Relaxed structures: Fm-3m Pt(100) on P4/nmm AcOBr(001)

5 cells of Pt(100) on 2 of AcOBr(001), with [031] along [110]; the film is strained by −2.4% and −2.4% in the plane and +3.6% along its normal. The learned potential PET-MAD placed the film on the substrate, for up to three pairs of terminations. DFT then relaxed up to 6 Å on each side of the interface, with the rest of the substrate held and the rest of the film rigid, and the same atoms of each slab alone.

The interface (Ac12Br12O12Pt30), relaxed in r2SCAN+rVV10:
66
Lattice="4.2947 4.2947 0 -4.2947 4.2947 0 0 0 46.08" pbc="T T F"
Br -2.155 4.301 6.801
Br 2.14 4.301 6.801
Ac 0.003 2.153 8.358
Ac 0.003 6.448 8.358
O -2.142 2.152 9.585
O 2.153 2.152 9.585
O -4.287 4.298 9.586
O 0.008 4.298 9.586
Ac -2.143 4.298 10.829
Ac 2.152 4.298 10.829
Br 0 2.147 12.289
Br 0 6.442 12.289
Br -2.147 4.295 14.31
Br 2.147 4.295 14.31
Ac 0 2.147 15.801
Ac 0 6.442 15.801
O 0 0 17.048
O -2.147 2.147 17.048
O 2.147 2.147 17.048
O 0 4.295 17.048
Ac -2.147 4.295 18.295
Ac 2.147 4.295 18.295
Br 0 2.147 19.786
Br 0 6.442 19.786
Br -2.147 4.295 21.807
Br 2.147 4.295 21.807
Ac 0.001 2.146 23.285
Ac 0.001 6.441 23.285
O -2.139 2.151 24.532
O -4.287 4.287 24.533
O -0.003 4.3 24.534
O -2.152 6.436 24.534
Ac -2.146 4.293 25.788
Ac 2.149 4.292 25.797
Br 0.001 2.144 27.077
Br 0.004 6.44 27.077
Pt 1.396 1.732 29.298
Pt -1.381 2.545 29.297
Pt 2.154 4.285 29.265
Pt -0.399 5.045 29.299
Pt 0.414 7.822 29.296
Pt -0.423 0.843 31.309
Pt 0.439 3.431 31.31
Pt -2.14 4.284 31.299
Pt 1.302 6.001 31.309
Pt -1.286 6.863 31.31
Pt 1.298 1.708 33.318
Pt -1.282 2.565 33.318
Pt 2.156 4.284 33.342
Pt -0.421 5.141 33.318
Pt 0.437 7.721 33.318
Pt -0.421 0.847 35.344
Pt 0.438 3.424 35.344
Pt -2.139 4.283 35.344
Pt 1.297 6.001 35.344
Pt -1.28 6.86 35.344
Pt 1.296 1.706 37.375
Pt -1.281 2.565 37.375
Pt 2.155 4.283 37.375
Pt -0.422 5.142 37.375
Pt 0.437 7.719 37.375
Pt -0.422 0.848 39.356
Pt 0.437 3.425 39.356
Pt -2.14 4.284 39.356
Pt 1.296 6.002 39.356
Pt -1.281 6.861 39.356

The strained slab of Fm-3m Pt(100) alone (Pt30), relaxed in r2SCAN+rVV10:
30
Lattice="4.2947 4.2947 0 -4.2947 4.2947 0 0 0 24" pbc="T T F"
Pt 1.3 1.702 6.989
Pt -1.276 2.561 6.989
Pt 2.159 4.279 6.989
Pt -0.417 5.138 6.989
Pt 0.442 7.715 6.989
Pt -0.417 0.842 8.965
Pt 0.441 3.419 8.965
Pt -2.135 4.278 8.965
Pt 1.3 5.996 8.965
Pt -1.276 6.855 8.965
Pt 1.3 1.699 10.982
Pt -1.276 2.558 10.982
Pt 2.159 4.276 10.982
Pt -0.417 5.135 10.982
Pt 0.442 7.712 10.982
Pt -0.417 0.838 13.01
Pt 0.442 3.415 13.01
Pt -2.135 4.274 13.01
Pt 1.301 5.992 13.01
Pt -1.276 6.851 13.01
Pt 1.3 1.697 15.041
Pt -1.277 2.555 15.041
Pt 2.159 4.273 15.041
Pt -0.418 5.132 15.041
Pt 0.441 7.709 15.041
Pt -0.418 0.839 17.023
Pt 0.441 3.416 17.023
Pt -2.135 4.274 17.023
Pt 1.3 5.992 17.023
Pt -1.277 6.851 17.023
